Relaxed structures: Pbcn FeAl3Si2(001) on R-3m RbDyO2(0001)

3 cells of FeAl3Si2(001) on 10 of RbDyO2(0001), with [010] along [1-100]; the film is strained by −0.2% and −3.9% in the plane and +1.2% along its normal. The learned potential PET-MAD placed the film on the substrate, for up to three pairs of terminations. DFT then relaxed up to 6 Å on each side of the interface, with the rest of the substrate held and the rest of the film rigid, and the same atoms of each slab alone.

The interface (54 Al, 30 Dy, 18 Fe, 60 O, 30 Rb and 36 Si atoms), relaxed in r2SCAN+rVV10:
228
Lattice="-5.1997 -3.002 0 8.6661 -15.0101 0 0 0 50.4" pbc="T T F"
Rb 5.07 -15.088 7.529
Rb 3.336 -12.085 7.529
Rb 1.603 -9.083 7.529
Rb -0.13 -6.082 7.529
Rb -1.863 -3.079 7.529
O 6.864 -16.048 9.364
O 5.131 -13.046 9.364
O 3.398 -10.044 9.364
O 1.665 -7.042 9.364
O -0.069 -4.04 9.364
O 3.507 -15.984 9.475
O 1.774 -12.982 9.475
O 0.041 -9.98 9.475
O -1.693 -6.978 9.475
O -3.426 -3.976 9.475
Dy 6.939 -14.003 10.459
Dy 5.206 -11.001 10.459
Dy 3.473 -7.999 10.459
Dy 1.74 -4.997 10.459
Dy 0.006 -1.995 10.459
Dy 5.184 -17.018 10.606
Dy 3.45 -14.016 10.606
Dy 1.717 -11.014 10.606
Dy -0.016 -8.012 10.606
Dy -1.749 -5.01 10.606
O 5.22 -14.995 11.727
O 8.626 -15.031 11.675
O 3.487 -11.993 11.727
O 6.893 -12.029 11.675
O 1.754 -8.991 11.727
O 5.16 -9.027 11.675
O 0.02 -5.989 11.727
O 3.427 -6.024 11.675
O -1.713 -2.987 11.727
O 1.694 -3.022 11.675
Rb 3.466 -16.011 13.773
Rb 1.733 -13.009 13.773
Rb 5.2 -13.009 13.773
Rb 0 -10.007 13.773
Rb 3.466 -10.007 13.773
Rb -1.733 -7.005 13.773
Rb 1.733 -7.005 13.773
Rb -3.466 -4.003 13.773
Rb 0 -4.003 13.773
Rb -1.733 -1.001 13.773
O 3.466 -14.009 15.867
O 6.933 -14.009 15.867
O 1.733 -11.007 15.867
O 5.2 -11.007 15.867
O 0 -8.005 15.867
O 3.466 -8.005 15.867
O -1.733 -5.003 15.867
O 1.733 -5.003 15.867
O -3.466 -2.001 15.867
O 0 -2.001 15.867
Dy 5.2 -15.01 17.011
Dy 3.466 -12.008 17.011
Dy 6.933 -12.008 17.011
Dy 1.733 -9.006 17.011
Dy 5.2 -9.006 17.011
Dy 0 -6.004 17.011
Dy 3.466 -6.004 17.011
Dy -1.733 -3.002 17.011
Dy 1.733 -3.002 17.011
Dy 0 0 17.011
O 3.466 -16.011 18.156
O 1.733 -13.009 18.156
O 5.2 -13.009 18.156
O 0 -10.007 18.156
O 3.466 -10.007 18.156
O -1.733 -7.005 18.156
O 1.733 -7.005 18.156
O -3.466 -4.003 18.156
O 0 -4.003 18.156
O -1.733 -1.001 18.156
Rb 3.466 -14.009 20.249
Rb 6.933 -14.009 20.249
Rb 1.733 -11.007 20.249
Rb 5.2 -11.007 20.249
Rb 0 -8.005 20.249
Rb 3.466 -8.005 20.249
Rb -1.733 -5.003 20.249
Rb 1.733 -5.003 20.249
Rb -3.466 -2.001 20.249
Rb 0 -2.001 20.249
O 3.502 -17.986 22.339
O 1.768 -14.994 22.349
O 5.171 -15.022 22.287
O 0.039 -11.988 22.336
O 3.444 -12.029 22.283
O -1.701 -8.983 22.347
O 1.706 -9.017 22.282
O -3.428 -5.988 22.343
O -0.027 -6.021 22.288
O -1.757 -3.018 22.28
Dy 6.939 -16.001 23.399
Dy 5.209 -13.007 23.422
Dy 3.478 -10.004 23.394
Dy 1.737 -6.995 23.418
Dy 0.013 -4.004 23.408
Dy 3.456 -16.017 23.566
Dy 1.724 -13.016 23.559
Dy -0.009 -10.012 23.554
Dy -1.746 -7.013 23.568
Dy -3.473 -4.006 23.553
O 6.883 -14.045 24.52
O 5.147 -11.031 24.508
O 3.423 -8.037 24.499
O 1.677 -5.033 24.524
O -0.045 -2.025 24.493
O 3.532 -13.97 24.622
O 1.804 -10.97 24.599
O 0.065 -7.968 24.617
O -1.667 -4.961 24.614
O -3.397 -1.964 24.605
Rb 5.299 -14.981 26.544
Rb 3.578 -11.917 26.503
Rb 1.872 -8.953 26.465
Rb -1.577 -2.898 26.453
Rb 0.054 -5.951 26.564
Al 2.02 -15.219 28.645
Al -3.727 -5.267 28.649
Al -0.866 -10.216 28.67
Al 5.34 -10.66 29.939
Al 0.444 -8.133 29.95
Al 2.447 -5.66 29.934
Al -0.436 -0.661 29.928
Al 3.331 -13.153 29.955
Al -2.453 -3.143 29.961
Si 3.815 -16.225 30.215
Si 5.836 -13.792 30.193
Si 0.935 -11.219 30.217
Si 2.944 -8.795 30.2
Si -1.949 -6.217 30.223
Si 0.048 -3.798 30.182
Fe 5.992 -15.956 31.051
Fe 1.965 -14.984 31.149
Fe 3.106 -10.954 31.057
Fe 0.217 -5.95 31.061
Fe -3.815 -4.975 31.143
Fe -0.922 -9.979 31.152
Si 1.84 -12.83 31.945
Si 4.934 -12.162 31.928
Si -1.05 -7.826 31.946
Si 2.047 -7.156 31.931
Si -3.944 -2.821 31.945
Si -0.844 -2.155 31.923
Al 4.172 -14.604 32.135
Al 7.428 -14.241 32.114
Al 1.284 -9.598 32.136
Al 4.543 -9.237 32.119
Al -1.605 -4.593 32.139
Al 1.648 -4.231 32.111
Al 5.927 -16.031 33.412
Al 1.887 -15.055 33.442
Al 3.037 -11.027 33.414
Al -1.002 -10.05 33.443
Al 0.149 -6.023 33.415
Al -3.894 -5.048 33.44
Al 1.509 -12.809 34.705
Al 4.778 -12.428 34.722
Al -1.38 -7.806 34.705
Al 1.889 -7.424 34.722
Al -4.268 -2.803 34.705
Al -1 -2.421 34.722
Si 4.044 -14.864 34.884
Si 7.126 -14.232 34.9
Si 1.156 -9.861 34.884
Si 4.238 -9.229 34.9
Si -1.733 -4.857 34.884
Si 1.349 -4.226 34.9
Fe 5.85 -16.061 35.798
Fe 1.803 -15.062 35.797
Fe 2.961 -11.058 35.798
Fe -1.086 -10.058 35.797
Fe 0.073 -6.055 35.798
Fe -3.975 -5.055 35.797
Si 3.081 -13.232 36.696
Si 5.202 -10.858 36.711
Si 0.192 -8.229 36.696
Si 2.313 -5.854 36.711
Si -2.697 -3.226 36.696
Si -0.576 -0.851 36.711
Al 3.626 -16.429 36.872
Al 5.547 -13.81 36.89
Al 0.737 -11.426 36.872
Al 2.659 -8.806 36.89
Al -2.152 -6.422 36.872
Al -0.23 -3.803 36.89
Al 5.926 -16.043 38.173
Al 1.857 -15.025 38.153
Al 3.037 -11.039 38.173
Al -1.032 -10.022 38.153
Al 0.149 -6.036 38.173
Al -3.92 -5.018 38.153
Al 3.432 -13.285 39.436
Al 0.543 -8.282 39.436
Al -2.346 -3.278 39.436
Al 5.338 -10.586 39.472
Al 2.449 -5.582 39.472
Al -0.44 -0.579 39.472
Si 3.76 -16.154 39.635
Si 0.872 -11.15 39.635
Si -2.017 -6.147 39.635
Si 5.901 -13.818 39.663
Si 3.012 -8.814 39.663
Si 0.123 -3.811 39.663
Fe 6.016 -15.998 40.516
Fe 1.963 -14.967 40.461
Fe 3.127 -10.994 40.516
Fe -0.926 -9.963 40.461
Fe 0.238 -5.991 40.516
Fe -3.814 -4.96 40.461
Si 1.833 -12.74 41.339
Si -1.055 -7.736 41.339
Si -3.944 -2.733 41.339
Si 4.881 -12.209 41.401
Si 1.992 -7.206 41.401
Si -0.897 -2.203 41.401
Al 4.248 -14.716 41.678
Al 7.385 -14.233 41.69
Al 1.359 -9.712 41.678
Al 4.496 -9.23 41.69
Al -1.529 -4.709 41.678
Al 1.608 -4.226 41.69
Al 1.722 -14.783 42.915
Al -1.167 -9.779 42.915
Al -4.055 -4.776 42.915

The strained slab of Pbcn FeAl3Si2(001) alone (54 Al, 18 Fe and 36 Si atoms), relaxed in r2SCAN+rVV10:
108
Lattice="-5.1997 -3.002 0 8.6661 -15.0101 0 0 0 28" pbc="T T F"
Al 2.024 -15.308 6.856
Al -0.865 -10.305 6.856
Al -3.754 -5.302 6.856
Al 3.341 -13.122 8.131
Al 5.317 -10.665 8.14
Al 0.452 -8.119 8.131
Al 2.428 -5.661 8.14
Al -2.437 -3.115 8.131
Al -0.461 -0.658 8.14
Si 3.832 -16.262 8.444
Si 5.796 -13.828 8.408
Si 0.944 -11.259 8.444
Si 2.907 -8.824 8.408
Si -1.945 -6.256 8.444
Si 0.018 -3.821 8.408
Fe 5.995 -15.969 9.273
Fe 1.968 -14.987 9.309
Fe 3.107 -10.965 9.273
Fe -0.921 -9.983 9.309
Fe 0.218 -5.962 9.273
Fe -3.81 -4.98 9.309
Si 4.938 -12.167 10.134
Si 2.049 -7.164 10.134
Si -0.84 -2.16 10.134
Si 1.848 -12.843 10.153
Si -1.041 -7.839 10.153
Si -3.93 -2.836 10.153
Al 4.169 -14.606 10.337
Al 7.429 -14.249 10.323
Al 1.281 -9.602 10.337
Al 4.54 -9.246 10.323
Al -1.608 -4.599 10.337
Al 1.652 -4.242 10.323
Al 5.924 -16.036 11.621
Al 1.881 -15.061 11.633
Al 3.035 -11.033 11.621
Al -1.007 -10.058 11.633
Al 0.147 -6.029 11.621
Al -3.896 -5.054 11.633
Al 1.511 -12.82 12.902
Al 4.779 -12.439 12.919
Al -1.378 -7.817 12.902
Al 1.891 -7.435 12.919
Al -4.267 -2.813 12.902
Al -0.998 -2.432 12.919
Si 4.046 -14.875 13.081
Si 7.128 -14.243 13.097
Si 1.157 -9.871 13.081
Si 4.239 -9.24 13.097
Si -1.732 -4.868 13.081
Si 1.351 -4.236 13.097
Fe 5.852 -16.072 13.995
Fe 1.805 -15.072 13.994
Fe 2.963 -11.069 13.995
Fe -1.084 -10.069 13.994
Fe 0.074 -6.065 13.995
Fe -3.973 -5.066 13.994
Si 3.082 -13.243 14.893
Si 5.203 -10.869 14.908
Si 0.193 -8.24 14.893
Si 2.315 -5.865 14.908
Si -2.695 -3.236 14.893
Si -0.574 -0.862 14.908
Al 3.627 -16.44 15.069
Al 5.549 -13.821 15.087
Al 0.739 -11.437 15.069
Al 2.66 -8.817 15.087
Al -2.15 -6.433 15.069
Al -0.229 -3.814 15.087
Al 5.928 -16.054 16.37
Al 1.859 -15.036 16.35
Al 3.039 -11.05 16.37
Al -1.03 -10.033 16.35
Al 0.15 -6.047 16.37
Al -3.919 -5.029 16.35
Al 3.433 -13.296 17.633
Al 0.545 -8.293 17.633
Al -2.344 -3.289 17.633
Al 5.339 -10.597 17.669
Al 2.451 -5.593 17.669
Al -0.438 -0.59 17.669
Si 3.762 -16.165 17.832
Si 0.873 -11.161 17.832
Si -2.015 -6.158 17.832
Si 5.903 -13.828 17.86
Si 3.014 -8.825 17.86
Si 0.125 -3.822 17.86
Fe 6.018 -16.008 18.713
Fe 1.965 -14.978 18.658
Fe 3.129 -11.005 18.713
Fe -0.924 -9.974 18.658
Fe 0.24 -6.002 18.713
Fe -3.813 -4.971 18.658
Si 1.835 -12.751 19.536
Si -1.054 -7.747 19.536
Si -3.942 -2.744 19.536
Si 4.882 -12.22 19.598
Si 1.994 -7.217 19.598
Si -0.895 -2.213 19.598
Al 4.25 -14.727 19.875
Al 7.387 -14.244 19.887
Al 1.361 -9.723 19.875
Al 4.498 -9.241 19.887
Al -1.528 -4.72 19.875
Al 1.609 -4.237 19.887
Al 1.724 -14.794 21.112
Al -1.165 -9.79 21.112
Al -4.054 -4.787 21.112

The interface (54 Al, 30 Dy, 18 Fe, 60 O, 30 Rb and 36 Si atoms), relaxed in r2SCAN+rVV10:
228
Lattice="-5.1997 -3.002 0 8.6661 -15.0101 0 0 0 50.4" pbc="T T F"
Rb 5.07 -15.088 7.551
Rb 3.336 -12.085 7.551
Rb 1.603 -9.083 7.551
Rb -0.13 -6.082 7.551
Rb -1.863 -3.079 7.551
O 6.864 -16.048 9.387
O 5.131 -13.046 9.387
O 3.398 -10.044 9.387
O 1.665 -7.042 9.387
O -0.069 -4.04 9.387
O 3.507 -15.984 9.497
O 1.774 -12.982 9.497
O 0.041 -9.98 9.497
O -1.693 -6.978 9.497
O -3.426 -3.976 9.497
Dy 6.939 -14.003 10.481
Dy 5.206 -11.001 10.481
Dy 3.473 -7.999 10.481
Dy 1.74 -4.997 10.481
Dy 0.006 -1.995 10.481
Dy 5.184 -17.018 10.629
Dy 3.45 -14.016 10.629
Dy 1.717 -11.014 10.629
Dy -0.016 -8.012 10.629
Dy -1.749 -5.01 10.629
O 5.22 -14.995 11.75
O 8.626 -15.031 11.697
O 3.487 -11.993 11.75
O 6.893 -12.029 11.697
O 1.754 -8.991 11.75
O 5.16 -9.027 11.697
O 0.02 -5.989 11.75
O 3.427 -6.024 11.697
O -1.713 -2.987 11.75
O 1.694 -3.022 11.697
Rb 3.466 -16.011 13.796
Rb 1.733 -13.009 13.796
Rb 5.2 -13.009 13.796
Rb 0 -10.007 13.796
Rb 3.466 -10.007 13.796
Rb -1.733 -7.005 13.796
Rb 1.733 -7.005 13.796
Rb -3.466 -4.003 13.796
Rb 0 -4.003 13.796
Rb -1.733 -1.001 13.796
O 3.466 -14.009 15.89
O 6.933 -14.009 15.89
O 1.733 -11.007 15.89
O 5.2 -11.007 15.89
O 0 -8.005 15.89
O 3.466 -8.005 15.89
O -1.733 -5.003 15.89
O 1.733 -5.003 15.89
O -3.466 -2.001 15.89
O 0 -2.001 15.89
Dy 5.2 -15.01 17.034
Dy 3.466 -12.008 17.034
Dy 6.933 -12.008 17.034
Dy 1.733 -9.006 17.034
Dy 5.2 -9.006 17.034
Dy 0 -6.004 17.034
Dy 3.466 -6.004 17.034
Dy -1.733 -3.002 17.034
Dy 1.733 -3.002 17.034
Dy 0 0 17.034
O 3.466 -16.011 18.178
O 1.733 -13.009 18.178
O 5.2 -13.009 18.178
O 0 -10.007 18.178
O 3.466 -10.007 18.178
O -1.733 -7.005 18.178
O 1.733 -7.005 18.178
O -3.466 -4.003 18.178
O 0 -4.003 18.178
O -1.733 -1.001 18.178
Rb 3.466 -14.009 20.272
Rb 6.933 -14.009 20.272
Rb 1.733 -11.007 20.272
Rb 5.2 -11.007 20.272
Rb 0 -8.005 20.272
Rb 3.466 -8.005 20.272
Rb -1.733 -5.003 20.272
Rb 1.733 -5.003 20.272
Rb -3.466 -2.001 20.272
Rb 0 -2.001 20.272
O 5.174 -15.028 22.312
O 3.435 -12.021 22.315
O 1.705 -9.026 22.317
O -0.029 -6.018 22.311
O -1.763 -3.018 22.318
O 1.769 -14.985 22.368
O 0.031 -11.989 22.379
O -1.695 -8.987 22.37
O -3.434 -5.978 22.374
O -5.161 -2.986 22.376
Dy 5.207 -13.002 23.426
Dy 3.471 -10.002 23.449
Dy 1.743 -7.003 23.429
Dy 0.005 -3.993 23.436
Dy -1.724 -1 23.442
Dy 3.459 -16.016 23.586
Dy 1.717 -13.017 23.581
Dy -0.015 -10.014 23.588
Dy -1.742 -7.01 23.582
Dy -3.482 -4.011 23.588
O 6.886 -14.032 24.531
O 1.688 -5.031 24.532
O 3.536 -13.971 24.647
O 5.147 -11.044 24.55
O 0.066 -7.962 24.649
O 3.409 -8.032 24.55
O -0.057 -2.035 24.56
O 5.264 -16.971 24.659
O 1.793 -10.972 24.658
O -1.665 -4.969 24.653
Rb 5.379 -14.892 26.511
Rb 3.546 -11.985 26.518
Rb 1.814 -8.936 26.549
Rb 0.171 -5.897 26.494
Rb -1.691 -2.989 26.564
Al 4.668 -16.401 29.879
Al 1.781 -11.391 29.88
Al 4.952 -10.82 29.878
Al -1.114 -6.397 29.882
Al 2.066 -5.827 29.875
Al -0.833 -0.815 29.867
Si 2.24 -14.451 30.155
Si 5.395 -13.922 30.171
Si -0.646 -9.45 30.157
Si 2.513 -8.921 30.178
Si -3.542 -4.448 30.155
Si -0.382 -3.921 30.158
Fe 7.6 -13.63 30.962
Fe 3.591 -12.684 30.959
Fe 4.714 -8.626 30.965
Fe 0.703 -7.682 30.956
Fe 1.823 -3.626 30.96
Fe -2.189 -2.68 30.953
Si 6.339 -15.517 31.845
Si 3.451 -10.515 31.849
Si 0.559 -5.509 31.841
Si 1.33 -12.84 31.853
Si -1.561 -7.838 31.854
Si -4.452 -2.837 31.851
Al 3.851 -14.941 32.023
Al 5.783 -12.272 32.021
Al 0.963 -9.937 32.027
Al 2.895 -7.268 32.024
Al -1.928 -4.933 32.021
Al 0.002 -2.27 32.012
Al 7.518 -13.704 33.296
Al 3.489 -12.724 33.298
Al 4.631 -8.701 33.298
Al 0.599 -7.717 33.297
Al 1.739 -3.695 33.295
Al -2.29 -2.716 33.296
Al 6.029 -15.494 34.562
Al 1.192 -13.097 34.576
Al 3.14 -10.49 34.562
Al -1.698 -8.093 34.575
Al 0.251 -5.486 34.562
Al -4.586 -3.091 34.575
Si 5.661 -12.539 34.746
Si 2.773 -7.536 34.746
Si -0.116 -2.533 34.746
Si 3.544 -14.91 34.763
Si 0.655 -9.906 34.763
Si -2.234 -4.903 34.763
Fe 7.467 -13.737 35.661
Fe 3.42 -12.737 35.66
Fe 4.578 -8.733 35.661
Fe 0.531 -7.734 35.66
Fe 1.689 -3.73 35.661
Fe -2.358 -2.73 35.66
Si 4.508 -16.539 36.574
Si 1.619 -11.535 36.574
Si 4.697 -10.908 36.559
Si -1.27 -6.532 36.574
Si 1.809 -5.905 36.559
Si -1.08 -0.901 36.559
Al 5.243 -14.105 36.735
Al 2.354 -9.101 36.735
Al -0.535 -4.098 36.735
Al 1.965 -14.487 36.753
Al -0.924 -9.484 36.753
Al -3.813 -4.481 36.753
Al 7.542 -13.734 38.02
Al 3.466 -12.696 38.023
Al 4.653 -8.731 38.02
Al 0.577 -7.692 38.023
Al 1.764 -3.728 38.02
Al -2.311 -2.689 38.023
Al 4.628 -16.213 39.292
Al 1.739 -11.21 39.292
Al 5.059 -10.967 39.291
Al -1.15 -6.206 39.292
Al 2.171 -5.963 39.291
Al -0.718 -0.96 39.291
Si 2.347 -14.526 39.502
Si 5.388 -13.783 39.501
Si -0.541 -9.522 39.502
Si 2.5 -8.78 39.501
Si -3.43 -4.519 39.502
Si -0.389 -3.776 39.501
Fe 7.649 -13.677 40.368
Fe 3.574 -12.618 40.369
Fe 4.76 -8.673 40.368
Fe 0.685 -7.614 40.369
Fe 1.872 -3.67 40.368
Fe -2.204 -2.611 40.369
Si 1.382 -12.921 41.147
Si -1.507 -7.918 41.147
Si -4.396 -2.914 41.147
Si 6.29 -15.422 41.159
Si 3.401 -10.419 41.159
Si 0.512 -5.416 41.159
Al 3.801 -14.836 41.602
Al 5.849 -12.368 41.597
Al 0.912 -9.833 41.602
Al 2.96 -7.364 41.597
Al -1.976 -4.829 41.602
Al 0.072 -2.361 41.597
Al 7.778 -14.124 42.86
Al 3.254 -12.295 42.858
Al 4.89 -9.121 42.86
Al 0.365 -7.292 42.858
Al 2.001 -4.117 42.86
Al -2.524 -2.288 42.858

The strained slab of Pbcn FeAl3Si2(001) alone (54 Al, 18 Fe and 36 Si atoms), relaxed in r2SCAN+rVV10:
108
Lattice="-5.1997 -3.002 0 8.6661 -15.0101 0 0 0 26.88" pbc="T T F"
Al 4.675 -16.399 6.937
Al 1.787 -11.396 6.937
Al 4.923 -10.823 6.937
Al -1.102 -6.392 6.937
Al 2.034 -5.82 6.937
Al -0.855 -0.817 6.937
Si 2.227 -14.444 7.239
Si 5.391 -13.922 7.238
Si -0.662 -9.44 7.238
Si 2.503 -8.918 7.238
Si -3.551 -4.437 7.239
Si -0.386 -3.915 7.238
Fe 7.594 -13.626 8.04
Fe 3.584 -12.684 8.042
Fe 4.706 -8.623 8.041
Fe 0.695 -7.68 8.042
Fe 1.817 -3.619 8.04
Fe -2.194 -2.677 8.042
Si 6.334 -15.513 8.926
Si 1.32 -12.832 8.927
Si 3.446 -10.51 8.926
Si -1.569 -7.828 8.927
Si 0.557 -5.506 8.926
Si -4.458 -2.825 8.927
Al 3.851 -14.941 9.089
Al 5.774 -12.267 9.088
Al 0.963 -9.937 9.09
Al 2.885 -7.264 9.088
Al -1.926 -4.934 9.089
Al -0.003 -2.26 9.088
Al 7.513 -13.699 10.371
Al 3.481 -12.723 10.374
Al 4.624 -8.696 10.371
Al 0.592 -7.72 10.374
Al 1.735 -3.693 10.371
Al -2.297 -2.716 10.374
Al 6.026 -15.494 11.633
Al 1.184 -13.092 11.646
Al 3.137 -10.491 11.633
Al -1.705 -8.089 11.646
Al 0.248 -5.487 11.633
Al -4.593 -3.086 11.646
Si 3.535 -14.911 11.838
Si 5.652 -12.541 11.822
Si 0.646 -9.908 11.838
Si 2.764 -7.537 11.822
Si -2.243 -4.904 11.838
Si -0.125 -2.534 11.822
Fe 7.458 -13.738 12.736
Fe 3.411 -12.738 12.735
Fe 4.569 -8.735 12.736
Fe 0.522 -7.735 12.735
Fe 1.68 -3.731 12.736
Fe -2.367 -2.732 12.735
Si 4.499 -16.54 13.65
Si 1.61 -11.537 13.65
Si 4.688 -10.909 13.634
Si -1.279 -6.533 13.65
Si 1.8 -5.906 13.634
Si -1.089 -0.902 13.634
Al 1.956 -14.489 13.828
Al 5.234 -14.106 13.81
Al -0.933 -9.485 13.828
Al 2.345 -9.102 13.81
Al -3.822 -4.482 13.828
Al -0.544 -4.099 13.81
Al 7.533 -13.735 15.096
Al 3.457 -12.697 15.098
Al 4.644 -8.732 15.096
Al 0.568 -7.694 15.098
Al 1.755 -3.729 15.096
Al -2.32 -2.69 15.098
Al 4.619 -16.214 16.368
Al 1.73 -11.211 16.368
Al 5.05 -10.968 16.366
Al -1.159 -6.207 16.368
Al 2.162 -5.964 16.366
Al -0.727 -0.961 16.366
Si 2.338 -14.527 16.578
Si 5.379 -13.784 16.577
Si -0.55 -9.524 16.578
Si 2.491 -8.781 16.577
Si -3.439 -4.52 16.578
Si -0.398 -3.777 16.577
Fe 7.64 -13.678 17.444
Fe 3.565 -12.619 17.444
Fe 4.751 -8.674 17.444
Fe 0.676 -7.615 17.444
Fe 1.863 -3.671 17.444
Fe -2.213 -2.612 17.444
Si 6.281 -15.424 18.235
Si 1.373 -12.922 18.222
Si 3.392 -10.42 18.235
Si -1.516 -7.919 18.222
Si 0.503 -5.417 18.235
Si -4.405 -2.916 18.222
Al 3.792 -14.837 18.678
Al 5.84 -12.369 18.672
Al 0.903 -9.834 18.678
Al 2.951 -7.366 18.672
Al -1.985 -4.831 18.678
Al 0.062 -2.362 18.672
Al 7.769 -14.125 19.936
Al 3.245 -12.296 19.933
Al 4.881 -9.122 19.936
Al 0.356 -7.293 19.933
Al 1.992 -4.119 19.936
Al -2.533 -2.289 19.933
